Relaxed structures: Mg0.125Zn0.875O/Cd0.1875Zn0.8125O on ZnO(10−10)

Each layer is strained to the substrate's lattice, and an alloy is one quasirandom cell.

A superlattice of the two layers (Cd6Mg4O64Zn54), relaxed in r2SCAN:
128
Lattice="10.428 0 0 0 6.456 0 0 0 22.9163" pbc="T T T"
Zn 3.888 1.631 0.938
O 5.87 1.616 0.862
Zn 9.103 1.629 0.902
Zn 3.888 4.829 0.937
O 5.869 4.847 0.862
Zn 9.103 4.834 0.902
O 0.645 1.612 0.992
O 0.645 4.847 0.992
Zn 6.505 0.004 1.829
O 8.478 0.004 1.843
Zn 6.489 3.232 1.832
Mg 1.286 0.002 1.864
O 3.254 0.002 1.86
Zn 1.291 3.23 1.883
O 3.271 3.23 1.904
O 8.462 3.232 1.854
O 0.67 0.002 3.711
Mg 3.897 0.002 3.716
O 5.857 0.003 3.694
Zn 9.117 0.004 3.718
O 0.651 3.23 3.74
O 5.88 3.231 3.707
Zn 9.103 3.232 3.722
Zn 3.9 3.23 3.767
Zn 1.291 1.611 4.648
Zn 6.507 1.608 4.648
Zn 1.291 4.85 4.649
Zn 6.506 4.854 4.648
O 3.276 1.598 4.661
O 8.48 1.613 4.659
O 3.275 4.863 4.661
O 8.479 4.851 4.659
O 0.655 1.629 6.499
Zn 3.9 1.634 6.53
O 5.88 1.621 6.525
Zn 9.107 1.612 6.532
O 0.655 4.83 6.5
Zn 3.9 4.825 6.53
O 5.88 4.839 6.525
Zn 9.106 4.85 6.532
Zn 1.289 0.001 7.386
O 3.272 0.001 7.447
Mg 1.283 3.229 7.409
Zn 6.501 0.002 7.472
O 8.475 0.003 7.473
O 3.247 3.229 7.483
Zn 6.513 3.23 7.487
O 8.489 3.231 7.481
O 0.658 0 9.239
Zn 3.887 0 9.313
O 5.866 0 9.345
Zn 9.115 0.001 9.346
O 0.684 3.228 9.254
Mg 3.875 3.228 9.338
O 5.835 3.228 9.347
Zn 9.136 3.229 9.359
Zn 1.288 1.601 10.185
Zn 1.288 4.854 10.185
O 3.278 1.607 10.271
Zn 6.501 1.62 10.277
O 8.46 1.616 10.273
O 3.278 4.849 10.271
Zn 6.501 4.835 10.277
O 8.46 4.842 10.273
O 0.511 1.575 11.946
O 0.511 4.878 11.946
Zn 3.998 1.581 12.099
Zn 3.998 4.873 12.099
O 5.974 1.612 12.193
Zn 9.004 1.59 12.171
O 5.973 4.84 12.193
Zn 9.003 4.866 12.171
O 3.388 3.227 12.942
Cd 1.203 3.227 13.132
O 8.472 0 13.228
Zn 6.562 3.226 13.172
O 8.552 3.228 13.205
Cd 1.329 6.454 13.163
O 3.52 6.455 13.193
Zn 6.482 6.453 13.22
Cd 3.885 3.223 15.035
Zn 9.066 0 15.119
O 6.072 3.225 15.082
Zn 9.071 3.228 15.129
Zn 3.91 6.451 15.135
O 5.89 6.453 15.115
O 0.639 3.226 15.213
O 0.602 6.454 15.193
Zn 1.234 1.593 16.132
Zn 6.525 1.596 16.088
O 8.485 1.609 16.1
O 8.485 4.846 16.1
Zn 1.234 4.86 16.131
Zn 6.526 4.854 16.088
O 3.213 1.508 16.177
O 3.213 4.939 16.177
O 0.515 1.639 17.91
O 0.515 4.811 17.909
Zn 3.987 1.603 17.973
O 5.966 1.601 17.987
Zn 9.003 1.632 18.005
Zn 3.986 4.837 17.973
O 5.965 4.844 17.987
Zn 9.003 4.821 18.005
O 3.404 6.449 18.89
O 3.544 3.221 19.03
Zn 6.461 3.222 19.02
O 8.449 3.227 19.045
Zn 6.556 6.45 18.993
O 8.541 6.455 19.044
Cd 1.355 3.225 19.094
Cd 1.223 6.453 19.097
O 6.115 0 20.91
O 5.922 3.228 20.929
Zn 9.051 3.232 20.922
Zn 9.053 0.003 20.966
Zn 3.945 3.225 20.976
Cd 3.932 6.454 20.98
O 0.581 3.228 21.111
O 0.615 0 21.173
Zn 6.546 1.635 21.927
O 8.509 1.63 21.94
Zn 6.545 4.821 21.927
O 8.509 4.832 21.941
Zn 1.231 1.645 22.046
O 3.201 1.744 22.018
O 3.202 4.708 22.018
Zn 1.232 4.811 22.046
